Relaxed structures: amorphous In50Si30Ga11Al9 oxide

A learned potential made each cell by melting and quenching, and DFT then relaxed it at 0 K.

A cell of the glass, with its volume free (Al3Ga4In19O61Si11), relaxed in r2SCAN+rVV10:
98
Lattice="10.8084 0 0 0 10.8084 0 0 0 10.8084" pbc="T T T"
O 3.474 6.278 0.005
In 8.078 0.378 0.31
O 9.09 2.461 0.315
O 1.131 7.494 0.362
O 9.474 9.595 0.409
In 4.084 10.292 0.375
O 8.874 6.117 0.699
O 4.972 1.586 0.765
O 6.075 9.774 0.884
O 6.213 6.299 0.984
O 0.846 3.692 1.077
Si 2.603 7.223 1.082
O 3.422 8.586 1.308
O 0.669 1.143 1.464
In 10.133 7.943 1.455
Al 10.342 2.58 1.554
Si 7.626 6.431 1.738
Si 5.071 2.313 2.208
O 7.835 7.985 2.225
O 7.932 0.547 2.337
O 2.373 6.372 2.435
O 6.519 3.029 2.491
O 3.948 3.405 2.575
In 2.089 4.327 2.725
O 2.743 0.076 2.838
Si 1.281 0.804 2.937
In 6.64 9.765 2.852
O 7.904 5.46 2.986
O 9.591 2.836 3.099
O 5.146 0.946 3.156
Ga 7.899 2.053 3.482
O 10.187 7.594 3.46
O 1.521 2.222 3.711
O 0.236 10.72 3.775
In 6.198 4.649 3.913
Si 3.972 0.134 3.953
O 4.675 9.478 4.064
O 0.74 4.747 4.206
O 6.094 6.63 4.459
In 8.243 7.211 4.513
Ga 9.75 4.066 4.585
O 7.44 9.185 4.655
O 7.851 3.495 4.847
In 0.836 6.835 4.77
O 7.473 0.955 4.94
In 4.501 7.693 5.113
O 5.269 3.333 5.218
O 2.998 6.338 5.187
O 3.594 0.954 5.258
O 9.381 5.698 5.339
Si 0.295 10.176 5.33
Ga 1.241 2.361 5.538
O 1.102 8.825 5.459
Si 7.973 10.397 5.588
O 9.555 10.201 5.869
O 10.412 2.991 6.031
Al 4.132 2.372 6.117
O 1.002 0.594 6.215
Ga 6.781 3.065 6.368
O 2.62 3.251 6.405
O 8.222 7.608 6.704
In 2.524 5.328 6.929
O 0.682 6.301 6.891
O 6.802 4.759 7.144
O 5.309 8.202 7.056
O 7.224 10.316 7.07
In 9.418 5.977 7.389
O 3.485 10.015 7.399
O 7.878 2.034 7.464
O 5.161 2.229 7.527
Al 6.951 8.064 7.761
In 9.919 2.415 7.976
O 3.029 7.394 7.999
Si 4.033 8.663 8.032
In 1.859 0.118 8.173
Si 7.571 0.617 8.231
O 4.447 5.095 8.506
Si 6.107 5.112 8.537
O 9.436 4.295 8.65
O 0.894 1.888 8.799
O 0.748 9.335 8.752
O 9.077 0.418 8.879
O 6.579 6.621 8.882
In 1.132 7.255 8.903
O 1.905 5.14 9.004
O 9.881 7.091 9.106
O 7.446 8.959 9.214
In 9.558 9.133 9.177
O 6.637 0.827 9.541
O 4.579 8.911 9.549
In 5.048 2.265 9.587
O 6.499 4.035 9.725
Si 3.332 5.078 9.755
O 3.098 0.804 9.911
O 3.52 3.583 10.363
In 8.49 4.363 10.445
In 1.807 2.359 10.571
In 6.142 7.962 10.59

A cell of the glass, with its volume free (Al4Ga4In18O61Si11), relaxed in r2SCAN+rVV10:
98
Lattice="10.8655 0 0 0 10.8655 0 0 0 10.8655" pbc="T T T"
O 5.761 5.053 -0.001
O 6.614 2.067 0.082
O 8.601 5.999 0.097
Al 10.237 1.828 0.324
Si 9.967 5.062 0.28
In 3.907 4.588 0.835
O 1.045 2.193 0.875
O 9.628 3.603 0.895
O 8.628 8.562 1.292
O 5.62 7.921 1.378
O 10.827 5.847 1.458
O 9.261 1.108 1.631
In 6.862 5.689 1.573
In 7.74 10.56 1.617
Si 6.249 2.386 1.658
O 2.545 7.511 1.803
O 2.958 0.447 1.883
O 4.713 2.911 1.865
In 0.462 7.828 2.112
O 0.82 9.801 2.174
O 7.191 3.613 2.284
O 2.544 4.417 2.411
O 6.499 1.051 2.522
In 2.083 2.404 2.725
O 5.005 5.621 2.656
In 9.151 2.862 2.831
Ga 0.891 5.021 2.885
In 4.235 7.586 2.95
Si 8.368 8.082 2.864
Si 2.072 10.4 2.914
O 7.913 6.564 3.044
O 7.372 9.28 3.356
O 0.234 3.413 3.453
O 9.784 8.247 3.69
O 3.036 9.422 3.79
O 1.411 0.694 3.933
In 4.778 4.012 3.941
O 0.733 6.456 3.986
O 3.403 2.505 4.408
O 8.725 2.687 4.834
O 5.031 7.981 4.857
Al 10.373 7.176 4.988
In 6.478 9.547 5.205
O 10.012 0.339 5.281
O 3.56 5.176 5.282
Si 0.747 0.622 5.447
O 7.32 0.587 5.526
O 6.114 3.487 5.538
Ga 3.282 9.732 5.616
Si 8.758 1.293 5.694
O 8.923 6.446 5.724
O 4.819 10.626 5.935
In 2.51 3.489 6.002
O 1.56 10.264 6.106
O 0.93 2.039 6.206
In 7.994 4.24 6.239
In 4.497 6.648 6.346
In 5.628 1.631 6.42
O 0.315 7.64 6.503
O 7.662 8.69 6.616
O 3.001 8.293 6.779
O 6.676 6.187 6.927
Si 8.01 7.179 6.898
O 9.954 4.296 6.96
O 8.92 1.802 7.217
O 3.818 2.276 7.296
Si 1.508 8.231 7.47
O 1.684 4.375 7.713
In 10.721 5.886 7.968
In 0.023 2.764 8.071
O 4.299 5.845 8.209
O 7.37 3.834 8.278
O 8.808 6.873 8.316
O 6.549 1.185 8.376
O 1.714 6.927 8.497
O 0.949 9.369 8.514
Al 7.976 2.227 8.697
Si 3.281 2.219 8.82
Al 2.814 5.142 8.867
In 6.214 5.429 8.943
O 1.719 1.788 8.951
O 9.493 2.112 9.604
O 3.62 3.599 9.57
O 9.238 9.242 9.566
O 3.935 0.975 9.737
O 10.727 4.859 9.753
O 6.586 7.649 9.816
Si 10.799 9.462 9.828
Ga 5.758 0.762 9.969
Ga 8.439 7.703 10.115
O 4.118 8.806 10.131
O 0.16 0.061 10.48
O 2.634 5.656 10.529
In 2.494 7.652 10.572
In 2.102 0.662 10.846
O 0.492 8.244 10.786
Si 5.586 8.575 10.763
O 6.307 10.088 10.854

A cell of the glass, with its volume free (Al3Ga4In19O63Si12), relaxed in r2SCAN+rVV10:
101
Lattice="10.8567 0 0 0 10.8567 0 0 0 10.8567" pbc="T T T"
O 9.894 7.514 -0.001
Si 8.263 1.548 0.143
In 7.855 6.911 0.098
Si 5.375 1.509 0.249
O 1.47 3.007 0.257
O 0.118 0.083 0.505
Ga 3.156 3.615 0.9
In 10.465 4.214 0.929
In 2.525 6.537 0.903
O 2.95 10.464 0.911
In 0.017 8.968 0.995
O 8.544 5.078 1.248
In 1.393 1.287 1.559
O 8.265 1.169 1.746
O 5.462 1.266 1.825
O 1.868 8.334 1.827
O 0.816 5.649 2.022
O 3.538 4.944 2.141
O 7.326 7.145 2.185
Si 2.809 9.58 2.347
O 0.059 2.814 2.503
O 2.779 2.426 2.584
Si 7.821 5.628 2.649
Al 6.809 0.808 2.807
O 9.947 8.647 2.766
O 4.202 9.04 2.82
O 6.572 4.663 3.01
O 1.949 10.678 3.235
O 6.74 10.034 3.316
In 1.832 4.296 3.395
In 9.525 1.844 3.579
In 10.742 6.9 3.703
O 8.899 5.868 3.814
In 8.089 8.493 3.783
In 4.829 4.972 3.915
O 7.456 1.874 4.136
O 3.271 6.255 4.239
Al 5.203 9.331 4.234
In 2.863 1.414 4.641
O 1.494 8.032 4.604
O 4.721 0.221 4.718
O 9.798 0.261 4.815
O 0.574 5.217 4.773
O 3.208 3.574 4.893
O 6.424 8.278 5.051
O 10.249 2.957 5.33
Si 2.9 7.463 5.258
O 9.671 8.109 5.288
In 0.318 9.665 5.358
O 4.012 8.596 5.461
Si 7.262 2.355 5.706
O 7.421 3.958 5.736
O 1.263 0.957 5.956
Si 10.83 4.34 6.002
O 5.051 5.008 6.087
O 5.775 2.027 6.198
Si 5.085 0.56 6.309
Ga 10.251 1.42 6.476
Ga 3.149 4.671 6.506
O 8.243 1.582 6.737
Si 6.551 4.93 6.72
O 2.701 6.601 6.698
O 7.071 6.44 6.765
Al 6.269 8.206 6.841
O 3.68 0.936 6.937
O 1.313 4.123 6.918
O 9.666 5.055 6.852
O 1.636 9.408 6.921
In 9.102 7.102 7.037
O 6.026 10.304 6.991
Ga 2.172 0.183 7.604
O 7.855 8.655 7.558
O 10.118 10.745 7.627
In 7.997 10.607 7.938
O 3.554 3.869 8.111
O 10.324 2.607 8.152
O 6.725 4.228 8.223
O 0.007 7.306 8.151
In 2.099 7.927 8.248
O 5.104 7.867 8.194
In 8.953 4.069 8.673
O 1.71 1.365 8.957
In 1.627 3.499 8.956
O 2.793 9.809 9.118
O 8.886 6.09 9.228
In 10.617 0.893 9.431
In 4.954 4.52 9.444
Si 10.626 6.627 9.628
O 0.138 4.99 9.836
Si 5.53 7.798 9.756
O 8.584 0.34 9.938
O 1.367 7.291 10.135
O 4.921 0.198 10.243
O 6.86 8.572 10.212
O 5.804 6.236 10.258
O 3.109 5.049 10.433
Si 3.734 9.953 10.404
O 6.797 2.059 10.539
O 9.333 2.732 10.649
O 4.444 2.789 10.734
O 4.241 8.397 10.659

A cell of the glass, with its volume free (Al3Ga4In19O61Si11), relaxed in r2SCAN+rVV10:
98
Lattice="10.8499 0 0 0 10.8499 0 0 0 10.8499" pbc="T T T"
O 6.495 5.06 0.179
In 2.733 9.995 0.296
O 9.976 0.936 0.414
Ga 2.332 6.467 0.567
In 10.015 9.654 0.583
Si 0.526 1.639 0.835
In 5.287 6.681 0.85
O 8.977 5.642 0.985
O 0.851 5.502 1.2
O 2.881 8.073 1.229
Si 7.618 4.751 1.362
O 1.487 0.482 1.483
O 7.88 3.253 1.733
O 3.666 5.557 1.737
O 0.029 2.749 1.888
In 6.312 10.033 1.859
In 8.618 1.412 2.008
O 8.474 10.151 1.985
O 0.111 8.451 2.091
O 4.095 10.47 2.114
O 5.689 8.122 2.269
O 2.861 3.061 2.358
O 6.896 5.658 2.539
In 10.336 6.353 2.574
O 6.556 0.937 2.957
Si 3.477 4.471 2.982
In 3.778 8.519 3.049
In 2.787 0.951 3.12
Al 1.057 3.499 3.122
Si 0.626 8.838 3.63
O 8.635 7.245 3.69
O 10.495 4.537 3.826
O 2.115 4.789 3.906
O 2.081 9.547 3.901
O 4.733 4.44 3.959
Si 7.38 6.208 3.986
O 1.249 2.035 4.166
O 0.594 7.298 4.231
O 8.627 1.531 4.302
O 10.389 9.777 4.349
Si 7.218 0.68 4.42
O 3.62 7.269 4.623
Ga 8.882 8.878 4.684
O 7.355 9.919 4.695
O 7.855 4.868 4.809
O 6.351 6.912 5.002
O 3.627 1.151 5.08
In 9.346 3.287 5.087
In 0.693 5.629 5.54
O 6.243 1.193 5.614
In 4.506 5.636 5.661
In 2.219 2.512 5.919
O 4.752 9.762 5.931
Si 4.799 0.526 6.004
In 2.972 8.32 6.222
O 0.265 3.41 6.281
O 9.64 5.894 6.477
In 6.478 8.445 6.549
O 8.643 8.435 6.466
Al 7.701 5.167 6.574
O 3.467 3.951 6.709
O 2.28 6.267 6.707
O 8.267 3.502 6.983
O 5.984 4.801 6.966
O 4.763 7.413 7.305
Si 9.433 7.246 7.447
O 4.543 1.128 7.505
O 0.044 8.014 7.482
O 7.62 6.649 7.59
In 5.132 3.184 7.816
O 1.805 1.835 7.999
Ga 0.14 2.771 8.058
O 2.559 8.78 8.165
O 6.616 9.629 8.33
O 9.511 1.835 8.5
Si 8.247 2.848 8.521
In 2.581 5.235 8.494
O 6.747 2.224 8.815
O 0.719 4.32 8.818
Ga 4.126 7.975 8.944
Al 1.003 8.286 8.899
O 9.518 6.742 9.104
In 5.33 0.296 9.27
O 3.546 3.452 9.324
Si 2.575 2.135 9.455
O 8.605 4.114 9.506
In 7.602 6.042 9.556
O 1.4 6.717 9.738
Si 7.295 9.241 9.788
O 8.873 9.186 9.806
O 3.93 6.395 9.97
O 3.481 0.957 10.082
O 4.422 9.36 10.062
O 0.891 9.448 10.219
In 10.514 5.297 10.266
O 6.666 7.785 10.305
O 1.293 2.329 10.44
O 6.735 10.527 10.709

A cell of the glass, with its volume free (Al4Ga4In18O61Si11), relaxed in r2SCAN+rVV10:
98
Lattice="10.7219 0 0 0 10.7219 0 0 0 10.7219" pbc="T T T"
O 9.753 2.125 0.02
Ga 7.059 7.28 0.634
O 3.035 10.259 0.644
O 7.21 1.675 0.721
O 0.156 7.43 0.697
In 2.128 6.848 0.849
In 7.471 3.685 0.918
O 3.97 2.37 1.04
O 6.562 5.532 1.006
O 8.186 10.075 0.979
O 1.312 1.466 1.135
Al 4.537 9.123 1.093
O 3.663 5.424 1.16
Si 7.01 0.326 1.585
O 5.464 10.588 1.579
In 9.762 5.817 1.699
In 10.07 9.193 1.702
Si 2.129 0.242 1.825
In 2.314 3.5 1.859
O 8.516 7.558 1.918
O 5.89 8.065 1.858
In 10.147 2.099 2.071
O 3.273 8.164 2.098
O 1.132 5.388 2.292
O 8.986 3.865 2.403
O 1.116 9.908 2.531
In 5.157 5.312 2.701
In 4.929 1.949 2.872
O 6.376 3.505 2.856
O 3.086 0.745 3.065
O 9.634 0.44 3.171
O 7.127 0.602 3.239
O 0.903 2.808 3.28
O 3.719 3.815 3.421
In 7.086 7.948 3.576
Si 3.04 7.814 3.689
Si 0.786 5.882 3.887
O 9.888 5.962 3.888
O 1.5 7.333 3.889
O 4.154 6.708 4.098
Si 8.423 0.169 4.206
O 6.743 5.995 4.201
In 8.072 4.265 4.337
O 8.368 9.259 4.465
O 3.136 9.103 4.655
In 2.041 0.375 4.812
Al 0.706 3.292 4.945
O 4.791 1.954 5.009
O 1.412 4.908 4.998
Ga 3.498 3.585 5.249
O 9.738 3.188 5.275
O 5.851 8.596 5.474
O 0.282 0.032 5.692
O 8.272 0.693 5.734
O 2.07 2.429 5.653
In 5.505 6.493 5.957
O 7.249 3.734 6.186
O 4.438 4.758 6.241
Ga 4.22 9.179 6.161
O 3.474 0.117 6.403
Si 4.635 1.25 6.449
In 7.764 9.419 6.657
O 5.895 0.312 6.996
In 8.799 2.513 6.998
O 7.636 7.389 6.957
Si 0.054 10.454 7.243
O 4.375 2.353 7.544
O 9.729 9.208 7.518
O 3.993 8.073 7.581
In 5.783 3.894 7.738
O 1.363 9.892 8.015
O 10.147 1.044 8.063
O 5.839 6.024 8.105
Si 7.348 6.602 8.333
O 10.219 3.66 8.369
O 8.198 5.209 8.367
Si 6.391 0.76 8.538
O 7.21 2.184 8.473
O 7.521 10.315 8.717
O 10.661 6.232 8.76
Si 9.658 5.026 9.065
Si 3.688 7.721 9.132
In 0.065 8.168 9.15
O 3.306 6.175 9.333
O 2.481 1.364 9.394
O 5.209 0.702 9.59
In 0.773 2.535 9.605
O 4.791 3.637 9.661
O 7.689 7.477 9.663
O 2.23 8.334 9.742
Ga 1.971 10.31 9.744
In 9.001 0.418 9.91
Al 4.098 1.979 10.015
Al 3.59 4.745 10.232
O 4.729 8.304 10.234
O 0.022 9.947 10.383
O 1.957 4.023 10.499
O 9.259 4.832 10.65

A cell of the glass, with its volume free (Al3Ga4In19O61Si11), relaxed in r2SCAN+rVV10:
98
Lattice="10.8494 0 0 0 10.8494 0 0 0 10.8494" pbc="T T T"
O 2.845 3.335 0.08
O 9.55 7.333 0.106
Si 1.606 2.21 0.25
O 7.38 5.452 0.212
Si 6.273 4.258 0.346
O 5.376 7.658 0.473
O 10.597 10.708 0.519
O 7.016 2.84 0.64
O 2.5 0.888 0.822
Ga 0.128 6.323 0.918
In 5.527 9.941 0.866
O 1.323 7.783 1.07
O 0.362 2.425 1.216
In 7.52 7.316 1.179
O 8.216 0.791 1.344
O 5.197 4.484 1.493
In 3.384 7.366 1.469
Al 3.534 4.037 1.565
Al 9.99 1.177 1.728
O 7.177 9.207 1.819
O 5.332 0.942 2.03
O 2.593 5.422 1.995
In 0.254 9.262 2.006
O 3.743 9.588 2.049
Ga 3.519 0.869 2.374
O 10.412 5.394 2.357
O 9.01 2.547 2.817
O 3.369 2.775 2.787
In 6.973 1.894 2.907
O 9.456 8.092 2.86
O 10.203 10.841 3.068
O 7.053 6.667 3.34
O 4.345 7.164 3.369
In 8.363 9.801 3.444
In 1.336 4.809 3.52
O 1.552 8.584 3.694
In 9.174 6.291 3.863
O 2.842 0.358 4.031
O 0.524 3.041 4.083
Si 9.782 2.997 4.153
Si 5.744 7.156 4.196
In 3.623 9.14 4.154
O 7.214 0.438 4.318
In 4.046 3.168 4.719
O 9.108 4.372 4.738
O 0.397 6.266 4.738
O 5.713 8.749 4.774
O 6.16 3.142 4.887
Si 1.121 7.673 4.949
O 2.917 4.806 4.96
O 9.453 1.867 5.331
Si 2.592 0.641 5.644
O 8.567 9.362 5.634
O 5.607 6.426 5.681
O 2.526 7.473 5.748
O 8.989 6.831 6.015
O 0.221 8.53 6.045
O 1.06 0.902 6.068
O 3.528 1.832 6.138
O 3.107 10.035 6.2
In 7.883 0.434 6.278
Si 10.605 1.736 6.53
Si 6.311 3.369 6.53
In 3.699 5.862 6.544
Si 9.47 8.326 6.482
In 9.57 4.798 6.766
In 5.864 8.313 6.891
O 4.868 4.001 7.031
O 10.832 3.211 7.112
O 7.47 4.369 7.071
O 6.603 1.923 7.271
O 9.735 0.669 7.435
O 6.451 10.188 7.436
In 2.087 8.692 7.496
O 3.997 7.724 7.839
O 9.4 8.571 8.079
O 2.662 5.032 8.308
Ga 5.775 0.651 8.494
O 9.283 5.663 8.616
O 1.039 7.112 8.573
O 6.297 7.326 8.74
In 7.234 5.518 8.839
O 4.155 1.388 8.891
In 3.809 3.386 8.85
O 1.266 9.95 8.853
Ga 10.049 7.243 9.179
In 10.444 0.396 9.385
Si 1.97 6.036 9.432
O 1.32 1.739 9.569
Al 4.713 7.754 9.598
O 5.64 4.216 9.676
In 2.822 0.031 9.757
O 8.89 1.771 9.811
O 4.434 9.566 9.832
O 6.533 0.52 10.195
O 3.26 6.758 10.165
O 0.916 5.345 10.414
Si 7.71 1.474 10.816
